Relaxed structures from a DFT study of interstitial Co in YAl3N4 (Cm)

They can include metastable forms and reference structures, such as a clean host or a free molecule. Learned potentials proposed many of the starting structures, and made any amorphous part.

A periodic cell (Al27CoN36Y9, charge +3), relaxed in r2SCAN:
73
Lattice="0 -9.8123 0 9.1326 0 5.0285 -8.6343 -4.9061 5.0669" pbc="T T T"
Y 0.02 -9.757 0.042
Y 0.018 -3.326 0.042
N 0.149 -1.636 1.311
N 0.22 -8.048 1.433
N 0.22 -5.036 1.432
N 2.735 -6.542 1.515
Al 2.054 -8.312 2.044
Al 2.053 -4.772 2.045
Al 1.861 -1.635 2.067
Al -1.406 -8.235 2.431
Al -1.405 -4.847 2.43
Al -1.358 -1.635 2.421
Co 0.677 -6.541 2.569
N -1.218 -9.816 3.408
N 4.678 -8.201 3.404
N -1.054 -6.541 3.405
N 4.678 -4.884 3.403
N -1.218 -3.267 3.409
N 4.747 -1.636 3.45
N 1.266 -8.061 3.903
N -4.61 -6.542 3.943
N 1.267 -5.021 3.903
N 1.29 -1.635 3.927
N -4.649 -9.816 3.966
N -4.65 -3.267 3.967
Al -5.541 -11.448 4.408
Al 0.369 -9.826 4.449
Al 6.298 -8.187 4.438
Al 6.298 -4.897 4.438
Al 0.368 -3.256 4.449
Al -5.506 -8.167 4.454
Al -5.505 -4.918 4.453
Al 6.346 -1.636 4.484
Al 0.437 -6.541 4.804
Y -2.721 -9.809 5.049
Y 3.214 -8.18 5.045
Y -2.664 -6.543 5
Y 3.214 -4.905 5.045
Y -2.722 -3.277 5.049
Y 3.228 -1.636 5.041
N -2.589 -11.45 6.376
N 3.351 -9.803 6.381
N -2.544 -8.145 6.374
N 3.327 -6.542 6.386
N -2.544 -4.941 6.375
N 3.35 -3.281 6.381
N 0.099 -9.797 6.476
N 6.028 -8.17 6.494
N -5.771 -8.12 6.498
N -5.771 -4.964 6.497
N 6.028 -4.913 6.494
N 0.1 -3.288 6.475
N 6.021 -1.635 6.498
N 0.108 -6.541 6.631
Al -0.873 -11.449 7.089
Al 5.049 -9.825 7.125
Al 5.04 -6.541 7.109
Al 5.049 -3.256 7.124
Al -0.868 -8.19 7.176
Al -0.868 -4.893 7.177
Al -4.005 -11.449 7.544
Al 1.866 -9.8 7.475
Al -3.995 -8.132 7.508
Al -3.995 -4.953 7.509
Al 1.867 -3.285 7.475
Al 1.891 -6.543 7.565
N 1.971 -11.449 8.445
N 1.982 -8.187 8.515
N 1.983 -4.899 8.514
N -1.403 -14.697 9.036
N -1.485 -11.447 8.963
N -1.404 -8.198 9.035
Y 0.442 -11.449 9.961

A periodic cell (Al27CoN36Y9, charge +3, atomic moments summing to 1.9 μB), relaxed in r2SCAN:
73
Lattice="0 -9.8123 0 9.1326 0 5.0285 -8.6343 -4.9061 5.0669" pbc="T T T"
Y 0.012 -9.755 0.075
Y 0.013 -3.368 0.08
N 0.16 -1.654 1.312
N 0.209 -8.027 1.449
N 0.208 -5.099 1.455
Al 2.104 -8.264 2.011
Al 2.105 -4.85 2.024
Al 1.873 -1.65 2.07
Al -1.356 -1.651 2.419
Al -1.444 -8.223 2.466
Al -1.447 -4.892 2.468
Co 0.595 -6.562 2.6
N -1.205 -9.829 3.394
N 4.675 -8.198 3.42
N 4.675 -4.916 3.416
N -1.204 -3.285 3.394
N 4.744 -1.651 3.447
N -1.21 -6.555 3.508
N 1.238 -8.041 3.895
N -4.668 -6.554 3.941
N 1.244 -5.053 3.906
N 1.296 -1.646 3.925
N -4.634 -9.817 3.951
N 7.232 -9.799 3.989
N -4.633 -3.29 3.951
N 7.234 -3.308 3.99
Al -5.501 -11.46 4.42
Al 0.373 -9.841 4.442
Al -5.524 -8.193 4.446
Al -5.522 -4.916 4.443
Al 6.296 -4.917 4.449
Al 0.377 -3.271 4.442
Al 6.294 -8.193 4.453
Al 6.348 -1.649 4.489
Al 0.351 -6.545 4.838
Y -2.705 -9.812 5.04
Y 3.181 -8.175 5.037
Y 3.193 -4.937 5.043
Y -2.704 -3.298 5.039
Y 3.23 -1.649 5.043
Y -2.774 -6.555 5.08
N -2.553 -11.462 6.359
N 3.353 -9.803 6.371
N -2.539 -8.19 6.41
N 3.314 -6.56 6.402
N -2.539 -4.921 6.41
N 3.353 -3.307 6.372
N -5.749 -11.463 6.494
N 0.118 -9.81 6.471
N 6.019 -8.178 6.492
N -5.774 -8.15 6.5
N -5.771 -4.963 6.498
N 6.016 -4.933 6.49
N 0.116 -3.297 6.473
N 6.02 -1.648 6.497
N 0.098 -6.553 6.669
Al -0.857 -11.461 7.075
Al 5.05 -9.83 7.118
Al 5.029 -6.557 7.121
Al 5.051 -3.277 7.118
Al -0.862 -8.212 7.197
Al -0.863 -4.894 7.197
Al -3.974 -11.464 7.518
Al 1.876 -9.813 7.473
Al -3.994 -8.169 7.533
Al -3.993 -4.944 7.534
Al 1.875 -3.297 7.473
Al 1.885 -6.556 7.588
N 2.011 -11.462 8.435
N 1.956 -8.215 8.531
N 1.959 -4.897 8.528
N -1.476 -11.46 8.958
Y 0.463 -11.467 9.926

A periodic cell (Al27CoN36Y9, charge +1, atomic moments summing to 2 μB), relaxed in r2SCAN:
73
Lattice="0 -9.8123 0 9.1326 0 5.0285 -8.6343 -4.9061 5.0669" pbc="T T T"
Y 0.009 -9.801 0.004
Y 0.008 -3.283 0.004
N 0.162 -1.636 1.331
N 0.188 -8.154 1.354
N 0.187 -4.93 1.353
Al 1.989 -8.267 2.039
Al 1.989 -4.818 2.039
Al 1.864 -1.635 2.078
Al -1.382 -8.213 2.446
Al -1.382 -4.87 2.446
Al -1.331 -1.635 2.44
Co 0.503 -6.541 2.477
N -1.208 -9.819 3.422
N 4.697 -8.182 3.41
N 4.697 -4.903 3.41
N -1.208 -3.264 3.422
N 4.729 -1.637 3.439
N -1.225 -6.542 3.508
N -4.651 -6.542 3.937
N 1.292 -1.635 3.943
N -4.624 -9.808 3.955
N 1.271 -8.142 3.964
N 1.271 -4.94 3.964
N -4.624 -3.275 3.956
Al 6.309 -8.179 4.448
Al 6.308 -4.904 4.448
Al -5.507 -11.448 4.454
Al 0.396 -9.814 4.46
Al -5.512 -8.179 4.455
Al -5.511 -4.906 4.454
Al 0.396 -3.269 4.46
Al 6.33 -1.635 4.475
Al 0.393 -6.541 4.732
Y -2.699 -9.806 5.046
Y 3.216 -8.18 5.035
Y 3.216 -4.906 5.034
Y -2.699 -3.28 5.047
Y 3.22 -1.636 5.038
Y -2.754 -6.544 5.064
N -2.555 -11.449 6.374
N 3.366 -9.807 6.377
N -2.545 -8.175 6.402
N 3.347 -6.543 6.379
N -2.545 -4.911 6.402
N 3.366 -3.278 6.377
N -5.778 -11.449 6.495
N 0.109 -9.809 6.509
N 6.032 -8.172 6.491
N -5.77 -8.14 6.507
N -5.768 -4.945 6.507
N 6.032 -4.91 6.492
N 0.11 -3.275 6.509
N 6.035 -1.635 6.496
N 0.115 -6.541 6.616
Al -0.86 -11.448 7.11
Al 5.064 -9.818 7.12
Al 5.055 -6.541 7.114
Al 5.064 -3.264 7.12
Al -0.862 -8.19 7.17
Al -0.862 -4.893 7.171
Al -4.012 -11.448 7.502
Al 1.884 -9.809 7.482
Al -4.009 -8.161 7.519
Al 1.905 -6.542 7.54
Al -4.008 -4.924 7.519
Al 1.885 -3.275 7.482
N 2.017 -11.449 8.453
N 1.999 -8.188 8.491
N 2 -4.896 8.491
N -1.426 -14.708 9.027
N -1.47 -11.447 8.976
N -1.427 -8.186 9.026
Y 0.469 -11.448 9.981

A periodic cell (Al27CoN36Y9, charge -1), relaxed in r2SCAN:
73
Lattice="0 -9.8123 0 9.1326 0 5.0285 -8.6343 -4.9061 5.0669" pbc="T T T"
N 0.086 -8.24 1.402
N 0.197 -5.003 1.357
N 0.158 -1.687 1.374
N 2.806 -9.839 1.681
N 2.785 -6.667 2.146
Al 1.855 -4.978 2.202
Al 1.849 -1.681 2.153
Al 1.706 -8.271 2.285
Al -1.365 -8.19 2.509
Al -1.308 -4.945 2.461
Al -1.35 -1.647 2.468
N -1.239 -3.296 3.427
N 4.776 -1.668 3.441
N -1.304 -9.856 3.504
N 4.909 -8.23 3.53
N -1.234 -6.548 3.481
N 4.854 -4.921 3.461
N -4.614 -9.628 3.748
N -4.58 -3.213 3.789
Al -5.458 -11.29 3.883
N -4.66 -6.456 3.945
N 1.244 -11.471 4.009
N 1.239 -4.902 4.036
N 1.139 -8.24 4.091
Al -5.524 -8.11 4.412
Al -5.521 -4.798 4.365
Al 0.305 -9.854 4.548
Al 6.481 -8.169 4.523
Al 0.354 -6.55 4.535
Al 6.447 -4.931 4.477
Al 0.359 -3.285 4.494
Al 6.389 -1.636 4.451
Y 3.206 -8.079 4.884
Y 3.227 -11.399 4.999
Y 3.254 -4.905 4.956
Y -2.715 -13.056 5.114
Y -8.316 -11.542 5.058
Y -2.855 -9.902 5.098
Y -8.583 -8.239 5.09
Y -2.747 -6.543 5.065
Y -8.53 -4.949 5.088
Co -5.293 -12.517 5.652
N 3.381 -9.691 6.26
N 3.372 -6.52 6.341
N 3.409 -3.269 6.291
N -2.555 -8.21 6.367
N -2.535 -4.928 6.416
N 6.047 -1.595 6.447
N -2.436 -11.459 6.499
N 0.096 -9.781 6.519
N 6.087 -8.11 6.494
N 0.097 -6.537 6.531
N 6.087 -4.905 6.471
N 0.105 -3.292 6.491
N -5.795 -8.23 6.558
Al 5.11 -9.685 6.983
Al 5.136 -3.273 7.02
Al -0.859 -8.179 7.13
Al 5.076 -6.505 7.093
Al -0.747 -11.438 7.199
Al -0.836 -4.908 7.158
Al 1.854 -9.689 7.343
Al 1.876 -6.508 7.445
Al 1.873 -3.271 7.351
Al -3.983 -8.205 7.535
Al -3.92 -11.516 7.62
Al -3.992 -4.902 7.558
N 1.975 -11.37 8.159
N 1.998 -4.855 8.399
N 1.987 -8.124 8.452
N -1.357 -8.173 9.009
N -1.314 -4.926 9.04
N -1.214 -11.449 9.091

A periodic cell (Al27CoN36Y9, charge -3), relaxed in r2SCAN:
73
Lattice="0 -9.8123 0 9.1326 0 5.0285 -8.6343 -4.9061 5.0669" pbc="T T T"
N 0.229 -4.986 1.386
N 0.212 -1.688 1.407
N 0.082 -8.273 1.459
N 2.801 -6.682 2.312
Al 1.708 -8.348 2.387
Al 1.794 -4.977 2.401
N 2.804 -3.333 2.355
Al -1.39 -8.202 2.545
Al -1.311 -4.926 2.48
Al -1.315 -1.657 2.518
Al 1.761 -1.7 2.454
N 2.818 -9.91 2.721
Al 4.721 -9.837 2.687
Al 4.702 -3.305 2.665
Al -5.421 -8.004 3.298
N -1.405 -9.855 3.541
N -4.585 -9.607 3.545
N -1.367 -6.538 3.501
N 5.014 -4.966 3.545
N -1.323 -3.315 3.479
N 5.052 -8.188 3.575
N -4.582 -6.398 3.647
N -4.62 -3.107 3.614
N 5.028 -1.684 3.571
Al -5.484 -11.239 3.781
Al -5.543 -4.735 4.064
N 0.994 -11.493 4.205
N 0.989 -8.205 4.177
N 1.081 -4.966 4.174
Al 6.616 -8.161 4.534
Al 6.6 -4.93 4.501
Al 6.586 -1.645 4.519
Al 0.178 -9.84 4.609
Al 0.203 -6.572 4.588
Al 0.231 -3.323 4.604
Y 3.178 -8.158 4.717
Y 3.232 -4.919 4.844
Y 3.186 -1.577 4.791
Y -2.882 -13.083 5.118
Y -8.181 -11.571 5.106
Y -2.998 -9.875 5.115
Y -8.325 -8.237 5.078
Y -2.91 -6.539 5.096
Y -8.301 -4.929 5.091
Co -5.431 -12.463 5.623
N 3.414 -3.26 6.149
N 3.396 -9.736 6.172
N 3.406 -6.592 6.243
N -2.62 -8.212 6.411
N 6.136 -8.118 6.438
N 6.159 -4.851 6.41
N 6.162 -1.607 6.426
N -2.462 -11.463 6.462
N -0.004 -9.782 6.533
N -0.033 -6.542 6.523
N -2.579 -4.93 6.455
N 0.028 -3.292 6.532
Al 5.197 -9.772 6.811
Al 5.198 -6.427 6.876
Al 5.147 -3.218 6.89
Al -0.777 -11.45 7.202
Al 1.778 -9.748 7.189
Al -0.896 -8.179 7.158
Al 1.762 -6.461 7.216
Al -0.862 -4.895 7.188
Al 1.848 -3.241 7.215
Al -3.865 -11.507 7.676
N 1.94 -11.363 8.081
N 1.949 -4.859 8.14
N 1.914 -8.107 8.179
N -1.088 -11.45 9.108
N -1.155 -8.189 9.071
N -1.162 -4.914 9.082

A periodic cell (Al27CoN36Y9, charge -2, atomic moments summing to 1 μB), relaxed in r2SCAN:
73
Lattice="0 -9.8123 0 9.1326 0 5.0285 -8.6343 -4.9061 5.0669" pbc="T T T"
N 0.233 -4.995 1.378
N 0.228 -1.666 1.388
N 0.052 -8.266 1.46
N 2.829 -6.65 2.292
N 2.813 -3.321 2.292
Al 1.63 -8.351 2.429
Al 1.8 -4.963 2.377
Al 1.777 -1.689 2.417
Al -1.305 -4.936 2.474
Al -1.303 -1.639 2.495
N 2.812 -9.873 2.582
Al -1.406 -8.194 2.55
Al 4.782 -6.596 2.646
Al 4.701 -3.293 2.645
Al 4.72 -9.816 2.667
N -1.279 -3.303 3.436
N -1.381 -9.85 3.542
Al -5.431 -8.053 3.476
N -1.361 -6.535 3.514
N 5.001 -4.946 3.542
N 5.014 -1.666 3.549
N -4.627 -9.691 3.629
N 5.043 -8.194 3.59
N -4.495 -3.134 3.589
N -4.633 -6.406 3.698
Al -5.505 -11.368 3.802
Al -5.539 -4.677 3.994
N 1.04 -11.477 4.186
N 1.002 -8.2 4.194
N 1.101 -4.954 4.159
Al 6.58 -4.93 4.497
Al 6.575 -1.623 4.501
Al 0.2 -9.846 4.617
Al 6.603 -8.169 4.555
Al 0.216 -6.553 4.592
Al 0.26 -3.31 4.568
Y 3.189 -8.152 4.753
Y 3.237 -4.907 4.849
Y 3.207 -1.557 4.799
Y -2.794 -13.085 5.084
Y -8.225 -11.571 5.1
Y -2.945 -9.857 5.109
Y -8.38 -8.23 5.079
Y -2.898 -6.534 5.106
Y -8.287 -4.917 5.074
Co -5.496 -12.587 5.745
N 3.392 -9.738 6.195
N 3.401 -6.573 6.232
N 3.42 -3.236 6.151
N -2.508 -11.462 6.448
N -2.607 -8.203 6.407
N -2.575 -4.915 6.448
N 6.155 -4.871 6.411
N 6.167 -1.591 6.413
N -0.004 -9.791 6.542
N 6.109 -8.132 6.479
N -0.02 -6.538 6.526
N 0.004 -3.283 6.501
Al 5.184 -3.22 6.846
Al 5.172 -9.784 6.858
Al 5.168 -6.446 6.898
Al -0.806 -11.448 7.197
Al 1.786 -9.759 7.213
Al -0.89 -8.174 7.161
Al 1.781 -6.479 7.223
Al -0.856 -4.896 7.186
Al 1.821 -3.237 7.183
N 1.931 -11.391 8.091
N 1.955 -4.854 8.116
N 1.929 -8.117 8.209
N -1.122 -11.454 9.099
N -1.192 -8.183 9.063
N -1.157 -4.902 9.082

A periodic cell (Al27CoN36Y9, atomic moments summing to 1 μB), relaxed in r2SCAN:
73
Lattice="0 -9.8123 0 9.1326 0 5.0285 -8.6343 -4.9061 5.0669" pbc="T T T"
Y 0.034 -3.328 0.021
N 0.12 -8.239 1.384
N 0.2 -4.988 1.356
N 0.164 -1.69 1.369
N 2.817 -0.041 1.557
N 2.799 -6.631 2.075
Al 1.86 -1.686 2.128
Al 1.859 -4.945 2.193
Al 1.742 -8.285 2.258
Al -1.339 -8.183 2.493
Al -1.296 -4.945 2.458
Al -1.335 -1.646 2.464
N -1.217 -3.295 3.424
N 4.744 -1.674 3.449
N -1.28 -9.846 3.485
N 4.869 -8.241 3.51
N -1.206 -6.55 3.47
N 4.834 -4.92 3.483
Al -5.483 -11.245 3.735
N -4.584 -9.629 3.755
N -4.601 -13.009 3.9
N -4.642 -6.484 3.953
N 1.264 -4.898 4.032
N 1.267 -1.655 3.992
N 1.192 -8.242 4.071
Al -5.522 -8.128 4.419
Al -5.524 -4.879 4.449
Al 0.326 -9.848 4.528
Al 6.454 -8.173 4.505
Al 0.38 -6.551 4.524
Al 6.436 -4.923 4.49
Al 0.384 -3.282 4.488
Al 6.365 -1.647 4.453
Y 3.225 -8.098 4.936
Y 3.222 -11.416 5.036
Y -2.719 -6.572 5.048
Y 3.259 -4.883 4.999
Y -2.635 -13.086 5.116
Y -8.363 -11.522 5.06
Y -2.822 -9.89 5.089
Y -8.586 -4.959 5.088
Co -5.305 -12.337 5.586
N 3.386 -9.719 6.309
N -2.57 -8.216 6.378
N 3.372 -6.512 6.362
N -2.554 -4.949 6.41
N 3.417 -3.26 6.372
N -2.461 -11.473 6.489
N 0.077 -9.776 6.497
N -5.798 -8.23 6.546
N 6.096 -8.107 6.479
N 0.104 -6.541 6.53
N 6.082 -4.901 6.497
N 0.092 -3.304 6.49
N 6.045 -1.605 6.472
Al 5.143 -9.678 6.988
Al -0.872 -8.175 7.132
Al 5.081 -6.508 7.105
Al 5.149 -3.28 7.063
Al -0.758 -11.437 7.192
Al -0.851 -4.929 7.153
Al 1.813 -9.681 7.34
Al 1.845 -3.289 7.379
Al -4.005 -8.211 7.534
Al 1.878 -6.506 7.467
Al -4.006 -4.929 7.551
Al -3.901 -11.501 7.655
N 1.916 -11.369 8.156
N 1.985 -8.132 8.455
N 2.004 -4.855 8.454
N -1.373 -8.173 9.009
N -1.357 -4.932 9.025
N -1.249 -11.449 9.079

A periodic cell (Al27CoN36Y9, charge +2, atomic moments summing to 1 μB), relaxed in r2SCAN:
73
Lattice="0 -9.8123 0 9.1326 0 5.0285 -8.6343 -4.9061 5.0669" pbc="T T T"
Y 0.011 -9.758 0.053
Y 0.01 -3.33 0.053
N 0.16 -1.637 1.316
N 0.208 -8.05 1.417
N 0.207 -5.04 1.417
Al 2.054 -8.243 2.011
Al 2.053 -4.842 2.013
Al 1.871 -1.635 2.064
Al -1.349 -1.635 2.422
Al -1.407 -8.195 2.463
Al -1.408 -4.889 2.464
Co 0.597 -6.543 2.59
N -1.21 -9.815 3.399
N 4.684 -8.181 3.415
N 4.685 -4.904 3.414
N -1.211 -3.268 3.398
N 4.74 -1.637 3.439
N -1.227 -6.542 3.518
N -4.626 -9.803 3.943
N 1.245 -8.063 3.91
N -4.666 -6.541 3.929
N 1.247 -5.014 3.913
N -4.626 -3.278 3.943
N 1.301 -1.634 3.925
N 7.224 -9.791 3.977
Al -5.497 -11.447 4.425
Al 0.382 -9.816 4.435
Al -5.518 -8.179 4.444
Al -5.518 -4.904 4.443
Al 0.381 -3.266 4.434
Al 6.301 -8.177 4.451
Al 6.302 -4.907 4.45
Al 6.344 -1.636 4.48
Al 0.355 -6.538 4.794
Y -2.702 -9.803 5.041
Y 3.188 -8.167 5.031
Y 3.192 -4.918 5.032
Y -2.702 -3.281 5.042
Y 3.23 -1.636 5.041
Y -2.781 -6.543 5.078
N -2.543 -11.449 6.363
N 3.359 -9.793 6.366
N -2.538 -8.179 6.406
N 3.325 -6.543 6.386
N -2.539 -4.907 6.406
N 3.358 -3.291 6.366
N -5.739 -11.449 6.476
N 0.119 -9.799 6.48
N 6.033 -8.164 6.49
N -5.772 -8.143 6.499
N -5.77 -4.941 6.497
N 6.032 -4.919 6.49
N 0.119 -3.286 6.479
N 6.024 -1.635 6.49
N 0.107 -6.541 6.646
Al -0.847 -11.449 7.087
Al 5.06 -9.811 7.11
Al 5.04 -6.542 7.109
Al 5.059 -3.271 7.11
Al -0.858 -8.195 7.186
Al -0.859 -4.888 7.187
Al -3.983 -11.449 7.504
Al 1.881 -9.803 7.472
Al -4 -8.16 7.524
Al -4 -4.925 7.524
Al 1.881 -3.28 7.473
Al 1.892 -6.542 7.568
N 2.013 -11.448 8.441
N 1.972 -8.197 8.515
N 1.972 -4.887 8.513
N -1.468 -11.447 8.965
N -1.411 -8.198 9.043
Y 0.47 -11.451 9.957

A periodic cell (Al27CoN36Y9, charge +2, atomic moments summing to 2.9 μB), relaxed in r2SCAN:
73
Lattice="0 -9.8123 0 9.1326 0 5.0285 -8.6343 -4.9061 5.0669" pbc="T T T"
Y 0.011 -9.792 0.014
Y 0.01 -3.295 0.015
N 0.157 -1.637 1.324
N 0.185 -8.111 1.376
N 0.184 -4.976 1.377
Al 2.024 -8.289 2.038
Al 2.023 -4.796 2.04
Al 1.862 -1.635 2.074
Al -1.413 -8.236 2.436
Al -1.413 -4.847 2.437
Al -1.339 -1.635 2.436
Co 0.549 -6.544 2.526
N -1.208 -9.818 3.418
N 4.693 -8.186 3.404
N 4.693 -4.899 3.403
N -1.208 -3.265 3.418
N 4.735 -1.637 3.443
N -1.186 -6.541 3.465
N -4.64 -6.542 3.94
N 1.292 -1.634 3.936
N -4.631 -9.809 3.959
N 1.276 -8.116 3.95
N 1.276 -4.962 3.954
N -4.632 -3.273 3.959
Al -5.51 -11.447 4.44
Al 6.305 -8.18 4.442
Al 6.306 -4.904 4.442
Al 0.391 -9.817 4.458
Al -5.51 -8.176 4.453
Al -5.509 -4.908 4.452
Al 0.391 -3.264 4.459
Al 6.335 -1.636 4.48
Al 0.424 -6.539 4.787
Y -2.706 -9.807 5.047
Y 3.227 -8.178 5.044
Y 3.229 -4.907 5.044
Y -2.707 -3.278 5.047
Y 3.219 -1.636 5.037
Y -2.734 -6.543 5.05
N -2.565 -11.449 6.373
N 3.36 -9.807 6.376
N -2.541 -8.166 6.393
N 3.336 -6.543 6.384
N -2.541 -4.92 6.393
N 3.358 -3.277 6.376
N -5.807 -11.448 6.517
N 0.107 -9.805 6.496
N 6.02 -8.174 6.488
N -5.771 -8.13 6.502
N -5.769 -4.955 6.501
N 6.019 -4.908 6.488
N 0.107 -3.279 6.497
N 6.03 -1.635 6.499
N 0.109 -6.541 6.633
Al -0.864 -11.448 7.096
Al 5.054 -9.824 7.122
Al 5.044 -6.542 7.113
Al 5.053 -3.258 7.123
Al -0.863 -8.193 7.176
Al -0.865 -4.89 7.177
Al -4.01 -11.449 7.509
Al 1.879 -9.804 7.474
Al -3.998 -8.153 7.517
Al -3.998 -4.933 7.517
Al 1.879 -3.279 7.475
Al 1.904 -6.542 7.554
N 2.013 -11.448 8.444
N 1.992 -8.191 8.501
N 1.993 -4.893 8.501
N -1.42 -14.704 9.033
N -1.466 -11.447 8.972
N -1.419 -8.191 9.031
Y 0.472 -11.449 9.943

A periodic cell (Al27CoN36Y9, charge +1, atomic moments summing to 2 μB), relaxed in r2SCAN:
73
Lattice="0 -9.8123 0 9.1326 0 5.0285 -8.6343 -4.9061 5.0669" pbc="T T T"
Y 0.074 -3.284 0.043
N -0.041 -5.006 1.311
N 0.02 -1.595 1.333
N 0.132 -8.177 1.412
Al 1.833 -8.205 2.14
Al 1.582 -5.073 2.123
Co 3.69 -4.017 2.087
Al 1.74 -1.619 2.05
Al -1.378 -11.439 2.512
Al -1.363 -8.189 2.504
Al -1.424 -4.941 2.503
N 4.839 -4.831 3.405
N -1.23 -3.289 3.441
N -1.26 -9.823 3.511
N 4.716 -8.145 3.451
N -1.292 -6.56 3.515
N 4.945 -1.491 3.567
N -4.692 -6.562 3.94
N 1.264 -1.661 3.918
N -4.679 -9.795 3.959
N 1.258 -8.188 3.998
N 1.191 -4.948 3.971
N -4.635 -3.269 3.969
N 7.177 -3.226 4.013
Al -5.629 -8.178 4.345
Al -5.528 -11.45 4.476
Al 0.382 -9.842 4.479
Al 6.323 -8.148 4.494
Al 0.34 -6.563 4.522
Al -5.518 -4.904 4.464
Al 0.369 -3.281 4.472
Al 6.399 -4.96 4.611
Al 6.449 -1.437 4.706
Y 3.198 -4.904 4.947
Y 3.245 -1.665 4.938
Y -8.548 -14.683 5.076
Y -2.703 -13.067 5.054
Y -2.76 -9.738 5.113
Y 3.202 -8.2 5.059
Y -2.799 -6.55 5.111
N -6.283 -8.144 6.203
N 3.375 -9.881 6.347
N 3.377 -6.511 6.33
N 3.353 -3.285 6.32
N -2.556 -11.421 6.391
N -2.232 -8.125 6.412
N -2.544 -4.886 6.414
N 0.182 -9.873 6.495
N 6.014 -8.174 6.514
N 0.192 -6.474 6.517
N 5.988 -4.913 6.532
N 0.106 -3.254 6.508
N -5.852 -11.465 6.565
N 6.023 -11.427 6.589
N -5.825 -4.928 6.559
Al -0.85 -11.437 7.128
Al 5.045 -9.814 7.144
Al -0.527 -8.169 7.094
Al 5.044 -6.548 7.126
Al 5.03 -3.268 7.13
Al -0.831 -4.879 7.152
Al -4.012 -11.477 7.505
Al 1.9 -9.881 7.45
Al 1.91 -6.489 7.452
Al -4.003 -4.874 7.544
Al 1.889 -3.268 7.457
Al -3.011 -7.99 8.013
N 1.891 -8.184 8.331
N 2.016 -11.472 8.476
N 2.033 -4.887 8.456
N -1.437 -11.434 9.014
N -1.333 -14.613 9.056
Y 0.493 -11.528 10.056

A periodic cell (Al27CoN36Y9, atomic moments summing to 1 μB), relaxed in r2SCAN:
73
Lattice="0 -9.8123 0 9.1326 0 5.0285 -8.6343 -4.9061 5.0669" pbc="T T T"
N 0.152 -8.158 1.226
N 0.179 -4.938 1.237
N 0.172 -1.549 1.25
Al 1.83 -8.17 2.043
Al 1.844 -4.902 2.039
Al 1.835 -1.616 2.064
Al -1.31 -8.181 2.367
Al -1.279 -4.965 2.368
Al -1.295 -1.561 2.364
N -1.317 -3.263 3.241
N -1.193 -9.784 3.39
N 4.689 -8.155 3.405
N -1.161 -6.566 3.375
N 4.624 -4.876 3.469
N 4.643 -1.619 3.49
N -4.608 -9.836 3.949
N 1.295 -8.166 3.91
N 7.082 -6.491 3.925
N 1.234 -4.876 3.881
N 1.23 -1.638 3.897
N -4.512 -6.662 3.979
N -4.647 -3.336 3.993
N 7.184 -3.247 3.956
Al 0.295 -3.261 4.311
Al 0.387 -9.794 4.43
Al 6.29 -8.161 4.428
Al 0.416 -6.536 4.413
Al 6.295 -1.601 4.448
Al -5.498 -8.22 4.474
Al 6.262 -4.879 4.474
Al -5.433 -11.406 4.594
Al -5.37 -5.104 4.688
Y -2.688 -9.715 5.006
Y 3.219 -8.221 5.01
Y -2.601 -6.567 5.028
Y -2.615 -13.048 5.083
Y 3.122 -4.918 5.069
Y 3.126 -1.752 5.104
N -0.369 -3.271 6.143
N -2.719 -11.333 6.347
N 3.368 -9.866 6.353
N -2.591 -8.145 6.446
N 3.398 -6.585 6.361
N -2.698 -4.939 6.359
N 3.742 -3.363 6.36
N -5.832 -11.441 6.528
N 0.053 -9.735 6.47
N -5.834 -8.169 6.498
N 6.035 -8.205 6.46
N 0.11 -6.501 6.513
N 6.134 -4.989 6.475
N 6.114 -1.582 6.459
N -5.808 -4.92 6.579
Al -1.049 -11.317 7.133
Al 5.079 -9.838 7.091
Al 5.111 -6.58 7.104
Al -0.961 -4.89 7.067
Al 5.42 -3.296 7.079
Co 0.948 -12.417 7.226
Al -0.879 -8.132 7.158
Al -4.109 -11.408 7.525
Al 1.882 -9.838 7.454
Al -4.087 -8.15 7.532
Al 1.939 -6.599 7.495
Al -4.088 -4.912 7.547
Al 2.885 -3.471 7.937
N 2.163 -11.532 8.458
N 2.013 -8.238 8.466
N 2.268 -5.101 8.595
N -1.456 -4.881 8.942
Y 0.463 -11.442 9.931
Y 0.544 -4.863 9.921
Y 0.498 -8.152 10.078

A periodic cell (Al27CoN36Y9, charge -1), relaxed in r2SCAN:
73
Lattice="0 -9.8123 0 9.1326 0 5.0285 -8.6343 -4.9061 5.0669" pbc="T T T"
Y 0.035 -3.291 0.034
N 0.056 -8.199 1.418
N 0.166 -4.965 1.36
N 0.156 -1.621 1.362
N 2.765 -9.738 2.03
N 2.76 -6.675 2.072
Al 1.829 -4.965 2.199
Al 1.822 -1.616 2.196
Al 1.637 -8.214 2.367
Al -1.396 -8.185 2.522
Al -1.35 -4.932 2.456
Al -1.357 -1.629 2.459
N 4.814 -4.911 3.444
N -1.282 -3.282 3.421
N 4.808 -1.659 3.445
N -1.312 -9.847 3.5
N -1.297 -6.525 3.492
N 4.921 -8.192 3.558
N -4.592 -3.255 3.699
N -4.66 -9.741 3.809
N -4.67 -6.542 3.854
N 1.191 -11.475 4.032
Al -5.492 -11.414 3.954
Al -5.504 -4.869 4.012
N 1.201 -4.899 4.034
N 1.063 -8.194 4.147
Al -5.55 -8.16 4.396
Al 6.482 -8.178 4.542
Al 6.416 -4.931 4.456
Al 0.312 -3.282 4.493
Al 6.407 -1.626 4.455
Al 0.278 -9.847 4.566
Al 0.291 -6.528 4.559
Y 3.176 -8.159 4.857
Y 3.22 -4.938 4.948
Y 3.209 -1.594 4.945
Y -2.78 -13.081 5.113
Y -8.386 -11.513 5.069
Y -2.84 -9.876 5.094
Y -2.811 -6.511 5.088
Y -8.428 -4.885 5.073
Co -5.363 -12.936 5.606
N 3.381 -3.268 6.243
N 3.355 -9.745 6.275
N 3.354 -6.587 6.295
N -2.576 -8.192 6.363
N 6.05 -4.929 6.439
N 6.045 -1.607 6.438
N -2.512 -11.458 6.475
N 0.057 -9.803 6.532
N 6.068 -8.164 6.505
N 0.054 -6.549 6.53
N -2.542 -4.915 6.458
N 0.056 -3.28 6.48
N -5.816 -8.195 6.556
Al 5.126 -3.269 6.945
Al 5.076 -9.745 7.009
Al 5.071 -6.578 7.032
Al -0.885 -8.181 7.133
Al -0.817 -11.449 7.187
Al -0.841 -4.909 7.177
Al 1.826 -3.266 7.29
Al 1.83 -9.748 7.357
Al 1.831 -6.578 7.375
Al -3.999 -8.189 7.538
Al -4 -14.676 7.61
Al -3.982 -11.518 7.612
N 1.953 -11.422 8.202
N 1.954 -4.904 8.242
N 1.959 -8.165 8.439
N -1.368 -8.182 9.01
N -1.249 -11.447 9.081
N -1.269 -4.918 9.071
